Relaxed point defects in Cu2HgSiSe2S2 (C2)

Each is one defect in a periodic cell, named by the atoms that it adds and removes. Nearby atoms may have rearranged, and its site needn't be the most stable one. Unless it was free, the lattice is the bulk crystal's, which may come from another functional.

Si in place of one Cu atom (Cu11Hg6S12Se12Si7, charge +3), loosely relaxed in r2SCAN:
48
Lattice="3.3774 -8.4078 4.9871 3.3774 8.4078 4.9871 -5.1453 0 9.9773" pbc="T T T"
S 0.591 1.196 1.96
Si -1.281 0.005 2.491
Cu 1.154 2.738 3.546
Cu 1.11 -2.751 3.566
Se -0.56 -1.194 4.279
Hg 3.205 5.453 5.106
Hg 3.411 0.235 5.267
Se 1.357 -3.989 5.671
Se 1.284 1.65 5.734
Cu -0.347 -0.031 6.4
S 3.841 -1.553 7.009
S -2.099 1.288 7.043
S 3.851 4.011 7.079
Si 2.082 -2.717 7.443
Si 2.033 2.918 7.506
S 0.276 -1.619 7.889
S 0.284 4.068 7.985
Cu -1.442 -2.925 8.633
Cu 4.413 -0.025 8.589
Cu -1.542 2.81 8.6
Se 2.84 -4.015 9.186
Se -3.165 -1.201 9.331
Se 2.775 1.636 9.265
Hg 0.994 -0.16 9.835
Hg 0.844 -5.563 9.957
Hg 0.789 5.626 9.967
Se -1.211 -4.037 10.735
Se 4.738 -1.206 10.676
Se -1.19 1.552 10.707
Cu 3.069 -2.884 11.331
Si -2.827 0.017 11.288
Cu 3.062 2.785 11.367
S 1.334 -1.505 11.98
S 1.244 4.023 12.006
Si -0.41 -2.665 12.372
Si -0.486 -8.211 12.473
Si -0.484 2.912 12.582
S -2.257 -1.421 12.848
S 3.801 1.266 12.896
S -2.241 4.067 12.944
Cu 2.042 -0.034 13.591
Se 0.258 -3.848 14.234
Se 0.29 1.565 14.255
Hg -1.809 -5.385 14.722
Se 2.21 -1.166 15.76
Cu 0.523 -2.785 16.401
Cu 0.466 2.716 16.386
S 1.101 1.234 17.983

Si in place of one Hg atom (Cu12Hg5S12Se12Si7, charge +2), loosely relaxed in r2SCAN:
48
Lattice="3.3774 -8.4078 4.9871 3.3774 8.4078 4.9871 -5.1453 0 9.9773" pbc="T T T"
S 0.454 1.44 1.784
Cu 1.14 2.785 3.517
Cu 1.102 -2.861 3.599
Se -0.516 -1.102 4.168
Si 3.371 -5.646 4.983
Se 1.606 -4.184 5.602
Se 1.322 1.634 5.672
Cu -0.301 -0.044 6.36
S 3.907 -1.512 6.988
S -2.074 1.27 7.033
S 3.789 4.06 7.01
Si 2.203 -2.705 7.474
Si 2.023 2.921 7.459
Si -3.793 0.132 7.569
S 0.39 -1.632 7.842
S 0.27 4.073 7.981
Cu -1.398 -2.862 8.585
Cu 4.502 0.036 8.593
Cu -1.487 2.749 8.665
Se 2.842 -4.007 9.233
Se 2.75 1.591 9.198
Se -3.093 -1.204 9.279
Hg 0.809 -5.582 9.967
Hg 0.807 -0.069 9.966
Hg 0.811 5.71 9.969
Se -1.224 -4.016 10.714
Se 4.713 -1.207 10.668
Se -1.129 1.584 10.756
Cu 3.103 2.755 11.287
Cu 3.011 -2.861 11.367
Cu -2.89 0.032 11.356
S 1.348 4.077 11.966
S 1.224 -1.628 12.106
Si 5.414 0.134 12.372
Si -0.586 -2.706 12.466
Si -0.402 2.923 12.487
S 3.691 1.265 12.91
S -2.175 4.054 12.936
S -2.29 -1.517 12.959
Cu 1.912 -0.041 13.591
Se 0.011 -4.187 14.35
Se 0.297 1.64 14.277
Hg -1.765 0.117 14.957
Hg -1.764 5.637 14.957
Se 2.138 -1.109 15.779
Cu 0.508 -2.863 16.351
Cu 0.47 2.783 16.436
S 1.168 1.434 18.161

Si in place of one Hg atom (Cu12Hg5S12Se12Si7, charge +1, atomic moments summing to 0.7 μB), loosely relaxed in r2SCAN:
48
Lattice="3.3774 -8.4078 4.9871 3.3774 8.4078 4.9871 -5.1453 0 9.9773" pbc="T T T"
S 0.395 1.277 1.957
Cu 1.124 2.764 3.52
Cu 1.127 -2.879 3.614
Se -0.558 -1.208 4.258
Hg 3.374 0.079 4.982
Se 1.61 -4.177 5.624
Se 1.333 1.631 5.687
Cu -0.308 -0.041 6.375
S 3.895 -1.525 7.008
S -2.096 1.264 7.023
S 3.805 4.066 7
Si 2.179 -2.726 7.459
Si 2.046 2.924 7.461
S 0.379 -1.634 7.862
S 0.29 4.069 7.961
Cu -1.433 -2.859 8.564
Cu 4.521 0.023 8.594
Cu -1.523 2.801 8.602
Se 2.844 -4.004 9.236
Se 2.785 1.614 9.207
Se -3.113 -1.191 9.251
Hg 0.792 0.014 9.934
Hg 0.8 -5.563 9.971
Hg 0.777 5.655 10.005
Se -1.221 -3.981 10.703
Se 4.726 -1.199 10.694
Se -1.204 1.616 10.71
Cu 3.129 2.755 11.322
Cu 3.041 -2.839 11.364
Cu -2.927 0.007 11.353
S 1.259 -1.539 12
S 1.319 4.037 11.977
Si -0.525 -2.639 12.429
Si -0.463 -8.264 12.528
Si 5.421 0.06 12.475
Si -0.446 2.9 12.473
S -2.279 -1.513 12.935
S 3.701 1.241 12.942
S -2.204 4.053 12.926
Cu 1.906 -0.038 13.582
Se 0.113 -3.999 14.217
Se 0.269 1.639 14.271
Hg -1.771 5.646 14.947
Si -1.589 -5.641 15.039
Se 2.132 -1.123 15.754
Cu 0.5 -2.865 16.328
Cu 0.492 2.788 16.444
S 1.176 1.406 18.126

One Cu vacancy (Cu23Hg12S24Se24Si12, charge -1), relaxed in r2SCAN:
95
Lattice="0.8047 8.4078 9.9757 -0.8047 8.4078 -9.9757 -11.9 5.6052 0.0032" pbc="T T T"
Cu -4.493 11.196 -8.567
S -6.291 12.448 -7.939
S -12.225 15.225 -7.912
Si -2.094 8.549 -7.477
Si -8.047 11.296 -7.447
S -9.787 12.443 -7.097
S -3.885 9.651 -7.006
Cu -5.654 8.353 -6.361
Cu -11.545 11.189 -6.404
Se -1.36 7.226 -5.734
Se -7.313 10.002 -5.697
Hg -9.363 13.996 -5.137
Hg -3.338 5.645 -4.981
Hg -9.323 8.437 -4.964
Hg -3.381 11.224 -5.005
Se -11.33 10.03 -4.257
Se -5.382 12.824 -4.253
Se -11.306 15.626 -4.253
Se -5.362 7.202 -4.235
Cu -1.103 8.389 -3.599
Cu -7.085 11.202 -3.575
Cu -1.1 14.008 -3.575
Cu -7.081 16.804 -3.582
S -2.9 4.052 -2.954
S -8.848 6.868 -2.952
S -2.901 9.658 -2.955
S -8.882 12.485 -2.984
S -2.904 15.271 -2.956
S -8.852 18.088 -2.925
Si -4.658 8.506 -2.478
Si -10.613 11.311 -2.486
Si -4.661 14.116 -2.492
Si -10.61 16.927 -2.488
S -0.483 6.852 -2.033
S -6.42 9.659 -2.025
S -0.451 12.488 -2.005
S -6.421 15.267 -2.027
Cu -2.265 5.569 -1.38
Cu -2.231 11.194 -1.41
Cu -8.223 13.992 -1.418
Cu -8.162 8.342 -1.333
Se -3.971 7.193 -0.723
Se -9.905 9.995 -0.739
Se -3.941 12.82 -0.734
Se -9.9 15.627 -0.727
Hg -0.003 8.426 -0.016
Hg -5.947 11.229 0.004
Hg -5.95 16.853 0.004
Hg -11.805 19.761 -0.006
Hg -6.057 5.693 0.063
Hg -11.848 8.344 0.081
Se -1.975 4.392 0.737
Se -2.002 10.021 0.731
Se -7.953 12.823 0.73
Se -1.996 15.636 0.746
Se -7.943 18.431 0.737
Se -8.062 7.203 0.806
Cu -3.696 8.387 1.391
Cu -9.652 11.185 1.378
Cu -3.675 14 1.399
Cu -9.635 16.807 1.402
S -5.472 9.671 2.035
S -11.439 12.462 2.027
S -5.48 15.256 2.032
S -11.433 18.084 2.008
Si -1.295 5.702 2.493
Si -7.241 8.515 2.468
Si -1.28 11.324 2.484
Si -7.24 14.11 2.499
S -3.055 6.856 2.955
S -9 9.672 2.954
S -3.037 12.471 2.961
S -8.993 15.272 2.96
Cu -4.866 5.59 3.581
Cu -10.805 8.385 3.575
Cu -4.822 11.195 3.587
Cu -10.791 13.997 3.571
Se -0.572 10.026 4.247
Se -0.576 4.424 4.265
Se -6.532 7.243 4.257
Se -6.524 12.821 4.262
Hg -2.581 8.436 4.978
Hg -8.533 11.215 4.987
Se -4.577 10.029 5.733
Se -10.519 12.829 5.704
Cu -0.299 11.193 6.388
Cu -6.26 13.997 6.4
Si -3.862 11.325 7.497
Si -9.79 14.094 7.483
S 0.358 9.664 7.931
S -5.608 12.484 7.975
Cu -1.421 8.388 8.577
Cu -7.45 11.257 8.6
Se -3.128 10.021 9.244
Se -9.038 12.944 9.289
